Relaxed point defects in MgSc2Cu2 (P4/mbm)

Each is one defect in a periodic cell, named by the atoms that it adds and removes. Nearby atoms may have rearranged, and its site needn't be the most stable one. Unless it was free, the lattice is the bulk crystal's, which may come from another functional.

One Sc vacancy (Cu24Mg12Sc23), relaxed in r2SCAN:
59
Lattice="-7.3888 -7.3888 0 0 7.3888 10.0087 -14.7777 14.7777 20.0175" pbc="T T T"
Cu -4.675 -0.969 3.101
Cu -2.719 0.984 3.382
Sc -6.16 -2.461 4.942
Sc -4.919 1.127 4.996
Cu -6.433 2.767 6.611
Mg -3.676 3.698 6.646
Mg -7.367 -0.008 6.68
Cu -0.914 4.624 6.733
Sc -8.517 2.498 8.346
Sc -6.087 4.918 8.36
Sc -2.531 6.174 8.371
Mg -7.358 0.031 10.006
Cu -10.108 0.967 9.992
Cu -8.214 4.665 9.997
Mg -7.323 7.331 10.095
Cu -6.384 2.878 10.217
Cu -4.65 6.425 10.249
Sc -12.221 1.339 11.686
Sc -8.616 2.585 11.693
Cu -6.217 4.982 11.67
Sc -9.876 6.075 11.683
Mg -7.319 7.394 13.265
Cu -10.096 8.254 13.301
Cu -13.832 2.773 13.384
Mg -11.142 3.68 13.428
Cu -11.953 6.435 13.443
Sc -13.597 4.928 15.009
Sc -12.273 8.681 14.987
Sc -8.623 9.857 15.002
Sc -9.795 6.2 15.057
Cu -11.998 6.477 16.589
Mg -14.752 7.391 16.677
Cu -10.143 8.336 16.722
Cu -13.829 10.173 16.728
Mg -11.078 11.099 16.692
Cu -8.293 12.017 16.697
Sc -17.192 6.208 18.356
Sc -12.285 8.543 18.363
Sc -15.996 9.844 18.368
Sc -13.565 12.308 18.361
Cu -13.825 10.153 19.985
Mg -11.048 11.097 19.972
Cu -15.696 12.02 20.006
Cu -11.975 13.834 19.951
Cu -17.503 8.285 20.087
Mg -18.482 11.112 20.117
Sc -15.944 9.876 21.689
Sc -13.513 12.318 21.692
Sc -17.135 13.65 21.697
Sc -12.257 15.864 21.692
Cu -21.14 10.272 23.125
Mg -18.492 11.132 23.264
Cu -15.711 12.018 23.346
Mg -14.757 14.825 23.365
Sc -17.295 13.556 25
Sc -15.916 17.292 25.033
Cu -17.521 15.719 26.64
Cu -19.384 13.845 26.762
Sc -19.649 16.05 28.385

One Mg vacancy (Cu24Mg11Sc24), relaxed in r2SCAN:
59
Lattice="-7.3888 -7.3888 0 0 7.3888 10.0087 -14.7777 14.7777 20.0175" pbc="T T T"
Mg -3.694 -3.694 0
Sc -2.449 -1.175 1.66
Cu -4.608 -0.95 3.332
Cu -2.757 0.941 3.317
Sc -6.192 -2.473 5.011
Sc -4.916 1.197 5.011
Mg -7.389 0 6.598
Cu -6.448 2.757 6.692
Mg -3.694 3.694 6.689
Cu -0.941 4.632 6.692
Sc -9.838 -1.175 8.349
Sc -8.564 2.449 8.349
Sc -6.209 4.937 8.329
Cu -10.234 0.987 10.009
Cu -6.402 2.845 10.009
Mg -11.083 3.694 10.009
Cu -8.351 4.608 10.009
Cu -4.608 6.427 10.009
Mg -7.389 7.389 10.009
Sc -8.564 2.449 11.669
Sc -6.209 4.937 11.688
Sc -9.84 6.209 11.688
Sc -4.937 8.569 11.688
Cu -13.828 2.781 13.341
Mg -11.083 3.694 13.329
Cu -8.339 4.608 13.341
Cu -12.02 6.448 13.326
Mg -7.389 7.389 13.344
Cu -10.17 8.339 13.341
Sc -13.58 4.916 15.006
Sc -9.861 6.192 15.02
Sc -12.305 8.586 15.006
Sc -8.586 9.861 15.02
Cu -11.997 6.439 16.686
Mg -14.778 7.389 16.683
Cu -10.146 8.329 16.701
Cu -13.828 10.17 16.686
Mg -11.083 11.083 16.697
Cu -8.339 11.997 16.686
Sc -17.229 6.209 18.338
Sc -12.326 8.569 18.338
Sc -15.958 9.84 18.338
Sc -13.602 12.329 18.357
Cu -17.559 8.351 20.017
Cu -13.815 10.17 20.017
Cu -15.764 11.933 20.017
Cu -11.933 13.791 20.017
Sc -15.958 9.84 21.697
Sc -13.602 12.329 21.678
Sc -12.329 15.953 21.678
Cu -21.226 10.146 23.334
Mg -18.472 11.083 23.338
Cu -15.718 12.02 23.334
Mg -14.778 14.778 23.428
Sc -17.25 13.58 25.015
Sc -15.975 17.25 25.015
Cu -19.409 13.837 26.709
Cu -17.559 15.728 26.694
Sc -19.718 15.953 28.366

One Cu vacancy (Cu23Mg12Sc24), relaxed in r2SCAN:
59
Lattice="-7.3888 -7.3888 0 0 7.3888 10.0087 -14.7777 14.7777 20.0175" pbc="T T T"
Sc -2.528 -1.223 1.667
Cu -2.771 0.924 3.325
Cu -4.628 -0.933 3.424
Sc -4.913 1.232 5.011
Sc -1.201 2.493 5.005
Mg -7.397 -0.006 6.677
Cu -6.458 2.769 6.699
Mg -3.696 3.696 6.678
Cu -0.941 4.628 6.704
Sc -9.917 -1.223 8.342
Sc -8.59 2.493 8.339
Sc -6.143 4.941 8.328
Cu -10.137 0.946 10.009
Cu -6.437 2.808 10.009
Mg -11.101 3.671 10.009
Cu -8.275 4.646 10.009
Mg -0.023 7.371 10.009
Sc -8.59 2.493 11.678
Sc -6.143 4.941 11.69
Sc -9.887 6.167 11.674
Sc -4.917 8.555 11.676
Cu -13.844 2.754 13.314
Mg -11.089 3.687 13.341
Cu -8.314 4.626 13.318
Mg -7.388 7.387 13.34
Cu -12.02 6.452 13.382
Cu -10.156 8.316 13.352
Sc -13.587 4.885 15.007
Sc -9.851 6.17 15.007
Sc -12.302 8.621 15.007
Sc -8.59 9.882 15.012
Cu -12.017 6.455 16.594
Mg -14.776 7.387 16.687
Cu -10.159 8.313 16.692
Cu -13.844 10.143 16.712
Mg -11.089 11.075 16.686
Cu -8.314 12.015 16.708
Sc -17.275 6.167 18.353
Sc -12.306 8.555 18.35
Sc -16 9.861 18.354
Sc -13.573 12.288 18.363
Mg -14.866 7.408 20.017
Cu -17.557 8.304 20.017
Cu -13.844 10.117 20.017
Mg -18.453 10.995 20.017
Cu -15.744 12.017 20.017
Cu -12.029 13.832 20.017
Sc -16 9.861 21.681
Sc -13.573 12.288 21.672
Sc -12.306 15.974 21.682
Cu -21.235 10.158 23.327
Mg -18.474 11.085 23.348
Cu -15.718 12.017 23.323
Mg -14.786 14.772 23.349
Sc -20.976 12.274 25.028
Sc -17.24 13.559 25.028
Cu -19.409 13.841 26.653
Cu -17.545 15.705 26.683
Sc -19.694 15.974 28.361
